Relaxed structures: Fm-3m TiN(100) on P63/mmc AgCoO2(10-10)

4 cells of TiN(100) on 1 of AgCoO2(10-10), with [011] along [1-210]; the film is strained by +2.3% and −4.7% in the plane and +0.5% along its normal. The learned potential PET-MAD placed the film on the substrate, for up to three pairs of terminations. DFT then relaxed up to 6 Å on each side of the interface, with the rest of the substrate held and the rest of the film rigid, and the same atoms of each slab alone.

The interface (18 Ag, 18 Co, 24 N, 36 O and 24 Ti atoms), relaxed in r2SCAN+rVV10:
120
Lattice="2.8529 0 0 0 12.2422 0 0 0 48" pbc="T T F"
O 1.424 0.986 6.841
Ag 1.428 3.066 6.756
O 1.43 5.143 6.841
Co 2.851 0.126 7.633
Co 0.004 6.002 7.633
Ag 1.428 9.185 8.346
O 1.431 7.076 8.381
O 1.425 11.293 8.38
Ag 0.001 3.063 9.223
O 2.852 0.925 9.285
O 0.003 5.202 9.282
Co 1.428 6.153 10.072
Co 1.425 12.213 10.073
O 0.003 7.086 10.894
Ag 0.002 9.183 10.856
O 0.001 11.277 10.893
O 1.427 0.945 11.705
Ag 1.427 3.061 11.694
O 1.428 5.177 11.705
Co 0 0 12.531
Co 0 6.121 12.531
O 1.427 7.08 13.355
Ag 1.427 9.182 13.355
O 1.427 11.283 13.355
O 0 0.959 14.178
Ag 0 3.061 14.178
O 0 5.162 14.178
Co 1.427 0 15.002
Co 1.427 6.121 15.002
O 0 7.08 15.825
Ag 0 9.182 15.825
O 0 11.283 15.825
O 1.427 0.959 16.649
Ag 1.427 3.061 16.649
O 1.427 5.162 16.649
Co 0 0 17.472
Co 0 6.121 17.472
O 1.427 7.08 18.296
Ag 1.427 9.182 18.296
O 1.427 11.283 18.296
O 0 0.959 19.12
Ag 0 3.061 19.12
O 0 5.162 19.12
Co 1.427 0 19.943
Co 1.427 6.121 19.943
O 0 7.08 20.767
Ag 0 9.182 20.767
O 0 11.283 20.767
O 1.427 0.959 21.59
Ag 1.427 3.061 21.59
O 1.427 5.162 21.59
Co 0 0 22.414
Co 0 6.121 22.414
O 1.427 7.08 23.241
Ag 1.425 9.181 23.242
O 1.427 11.28 23.238
O 0.001 0.948 24.045
O 0.001 5.17 24.05
Ag 0.001 3.059 24.061
Co 1.428 0.004 24.881
Co 1.428 6.115 24.884
Ag 2.846 9.17 25.692
O 0.002 7.024 25.774
O 0.002 11.338 25.779
O 1.43 1.043 26.436
O 1.43 5.11 26.47
Ag 1.43 3.076 26.564
Co 0.004 0.295 27.392
Co 0.004 5.918 27.387
Ag 1.409 9.545 28.013
O 1.431 6.447 28.492
O 1.432 12.043 28.52
Ti 1.437 6.219 30.325
Ti 1.438 0.017 30.378
N 0.012 4.632 30.543
N 0.012 1.597 30.555
N 0.013 7.714 30.639
N 0.013 10.75 30.648
Ti 1.44 3.114 30.675
Ti 1.442 9.222 30.694
N 1.439 3.115 32.65
N 1.439 0.054 32.663
Ti 0.013 1.54 32.698
Ti 0.013 4.691 32.694
N 1.439 6.17 32.662
Ti 0.013 7.657 32.728
N 1.44 9.23 32.698
Ti 0.013 10.801 32.723
Ti 1.439 0.053 34.81
N 0.013 1.58 34.836
Ti 1.44 3.113 34.763
N 0.013 4.644 34.834
Ti 1.439 6.169 34.813
Ti 1.44 9.233 34.793
N 0.013 7.695 34.855
N 0.013 10.77 34.855
N 1.441 0.051 36.934
N 1.441 3.111 36.934
N 1.441 6.172 36.934
N 1.441 9.232 36.934
Ti 0.013 1.582 36.962
Ti 0.013 4.643 36.962
Ti 0.013 7.703 36.962
Ti 0.013 10.764 36.962
Ti 1.439 0.05 39.051
N 0.014 1.58 39.07
Ti 1.439 3.11 39.051
N 0.014 4.641 39.07
Ti 1.439 6.171 39.051
N 0.014 7.701 39.07
Ti 1.439 9.231 39.051
N 0.014 10.762 39.07
Ti 0.014 1.579 41.061
Ti 0.014 4.64 41.061
Ti 0.014 7.701 41.061
Ti 0.014 10.761 41.061
N 1.441 0.051 41.253
N 1.441 3.112 41.253
N 1.441 6.172 41.253
N 1.441 9.233 41.253

The strained slab of Fm-3m TiN(100) alone (24 N and 24 Ti atoms), relaxed in r2SCAN+rVV10:
48
Lattice="2.8529 0 0 0 12.2422 0 0 0 24" pbc="T T F"
N 0.017 1.574 6.643
N 0.017 4.634 6.643
N 0.017 7.695 6.643
N 0.017 10.755 6.643
Ti 1.444 0.044 6.823
Ti 1.444 3.104 6.823
Ti 1.444 6.165 6.823
Ti 1.444 9.225 6.823
N 1.444 0.044 8.805
Ti 0.018 1.574 8.848
N 1.444 3.104 8.805
Ti 0.018 4.635 8.848
N 1.444 6.165 8.805
Ti 0.018 7.695 8.848
N 1.444 9.226 8.805
Ti 0.018 10.756 8.848
Ti 1.444 0.044 10.899
Ti 1.444 3.104 10.899
Ti 1.444 6.165 10.899
Ti 1.444 9.225 10.899
N 0.018 1.574 10.968
N 0.018 4.634 10.968
N 0.018 7.695 10.968
N 0.018 10.756 10.968
N 1.445 0.043 13.048
N 1.445 3.104 13.048
N 1.445 6.165 13.048
N 1.445 9.225 13.048
Ti 0.017 1.575 13.076
Ti 0.017 4.636 13.076
Ti 0.017 7.696 13.076
Ti 0.017 10.757 13.076
Ti 1.443 0.043 15.165
N 0.018 1.573 15.185
Ti 1.443 3.103 15.165
N 0.018 4.634 15.185
Ti 1.443 6.164 15.165
N 0.018 7.694 15.185
Ti 1.443 9.224 15.165
N 0.018 10.755 15.185
Ti 0.018 1.572 17.175
Ti 0.018 4.633 17.175
Ti 0.018 7.694 17.175
Ti 0.018 10.754 17.175
N 1.446 0.044 17.367
N 1.446 3.105 17.367
N 1.446 6.165 17.367
N 1.446 9.226 17.367
